Relaxed surfaces of PrZnGa3 (I-4m2)

Miller indices refer to the conventional cell with roughly a = 4.2 Å, c = 10.8 Å. A slab's termination, or an adsorbate's site, needn't be the most stable one. Unless it was free, the lattice is the bulk crystal's, which may come from another functional.

A (112) slab (18 Ga, 6 Pr and 6 Zn atoms), relaxed in r2SCAN:
30
Lattice="6.0485 0 0 0 6.0919 0 0 0 29.9069" pbc="T T F"
Ga 0.037 3.204 7.847
Ga 4.309 1.437 8.227
Zn 1.723 1.427 8.26
Pr 3.033 4.424 8.452
Ga 0.009 5.629 8.512
Ga 3.036 1.953 10.491
Ga 1.379 0.02 10.833
Zn 4.662 0.021 10.835
Pr 6.042 3.085 11.08
Ga 3.024 4.227 11.554
Ga 0.002 0.441 13.026
Zn 1.58 4.636 13.65
Pr 3.018 1.564 13.669
Ga 4.453 4.641 13.655
Ga 6.038 2.671 14.158
Ga 3.014 5.096 15.749
Pr 6.042 0.111 16.238
Ga 1.429 3.125 16.252
Zn 4.605 3.13 16.257
Ga 3.026 1.233 16.881
Ga 0 3.539 18.353
Pr 3.017 4.682 18.827
Zn 1.637 1.653 19.072
Ga 4.403 1.654 19.074
Ga 0.012 5.813 19.415
Ga 3.034 2.137 21.395
Pr 0.008 3.342 21.455
Zn 4.747 0.247 21.647
Ga 1.285 0.237 21.68
Ga 3.061 4.562 22.059

A (110) slab (30 Ga, 10 Pr and 10 Zn atoms), relaxed in r2SCAN:
50
Lattice="6.0485 0 0 0 10.5764 0 0 0 30.6813" pbc="T T F"
Ga 0.031 4.052 8.081
Pr 3.024 5.288 8.085
Ga 6.017 6.524 8.081
Ga 4.299 2.591 9.133
Ga 1.75 7.985 9.133
Zn 1.747 2.632 9.21
Zn 4.301 7.944 9.21
Ga 0.021 1.249 10.39
Ga 6.027 9.328 10.39
Pr 3.024 0 10.698
Ga 3.071 4.05 11.006
Ga 2.978 6.527 11.006
Pr 0 5.288 11.063
Ga 1.38 2.622 12.259
Zn 4.701 2.609 12.259
Zn 1.347 7.967 12.259
Ga 4.668 7.954 12.259
Ga 3.04 1.248 13.646
Ga 3.008 9.328 13.646
Pr 0 0 13.681
Ga 0.024 4.048 13.997
Pr 3.024 5.288 13.99
Ga 6.024 6.529 13.997
Zn 1.639 2.644 15.341
Ga 4.441 2.644 15.341
Ga 1.607 7.932 15.341
Zn 4.409 7.932 15.341
Pr 3.024 0 16.691
Ga 0.024 1.241 16.684
Ga 6.024 9.336 16.684
Ga 3.04 4.04 17.035
Pr 0 5.288 17
Ga 3.008 6.536 17.035
Ga 1.38 2.666 18.422
Zn 4.701 2.679 18.422
Zn 1.347 7.897 18.422
Ga 4.668 7.91 18.422
Pr 0 0 19.618
Ga 3.071 1.238 19.676
Ga 2.978 9.338 19.676
Pr 3.024 5.288 19.983
Ga 0.021 4.04 20.291
Ga 6.027 6.537 20.291
Zn 1.747 2.656 21.471
Ga 4.299 2.697 21.548
Ga 1.75 7.879 21.548
Zn 4.301 7.92 21.471
Pr 3.024 0 22.596
Ga 0.031 1.236 22.6
Ga 6.017 9.34 22.6

A (103) slab (18 Ga, 6 Pr and 6 Zn atoms), relaxed in r2SCAN with the first 10 atoms held:
30
Lattice="4.2769 0 0 -2.1385 8.314 0 0 0 30.5222" pbc="T T F"
Zn 0 3.395 13.221
Ga 0 0.845 13.489
Pr 0 6.727 13.901
Ga 2.138 4.295 14.312
Ga 2.138 1.745 14.581
Zn 0 0.095 15.941
Ga 2.138 5.859 16.21
Pr 0 3.427 16.621
Ga 2.138 0.995 17.033
Ga 0 6.759 17.301
Ga 0 7.291 7.851
Zn 2.138 1.552 8.059
Ga 0 2.728 8.562
Pr 2.138 5.064 8.578
Ga 0 0.072 9.004
Zn 0 6.73 10.461
Ga 0 4.088 10.723
Pr 2.138 1.69 11.224
Ga 2.138 7.628 11.538
Ga 2.138 5.068 11.844
Zn 2.138 5.101 18.675
Ga 2.138 2.559 18.954
Pr 0 0.143 19.29
Ga 0 6.023 19.814
Ga 0 3.382 20.135
Zn 2.138 1.832 21.477
Ga 0 7.521 21.885
Pr 2.138 5.165 21.959
Ga 0 0.366 22.561
Ga 0 2.894 22.779

A (100) slab (18 Ga, 6 Pr and 6 Zn atoms), relaxed in r2SCAN:
30
Lattice="4.2769 0 0 0 10.5764 0 0 0 26.2523" pbc="T T F"
Ga 2.138 8.013 7.535
Ga 0 4.008 7.585
Zn 2.138 2.633 7.662
Ga 0 6.609 7.748
Pr 0 10.453 7.891
Ga 2.138 1.224 9.819
Ga 0 2.724 9.839
Pr 2.138 5.335 9.893
Ga 2.138 9.288 9.876
Zn 0 7.887 9.956
Zn 2.138 2.629 11.985
Ga 0 4.043 12.049
Pr 0 0.01 12.054
Ga 0 6.515 12.099
Ga 2.138 7.952 12.059
Ga 2.138 1.227 14.153
Ga 0 2.664 14.193
Pr 2.138 5.298 14.198
Ga 2.138 9.332 14.203
Zn 0 7.918 14.268
Zn 2.138 2.598 16.297
Pr 0 0.047 16.36
Ga 0 3.999 16.377
Ga 0 6.513 16.433
Ga 2.138 8.013 16.414
Pr 2.138 5.165 18.361
Ga 2.138 1.321 18.504
Zn 0 7.921 18.591
Ga 0 2.725 18.717
Ga 2.138 9.296 18.667
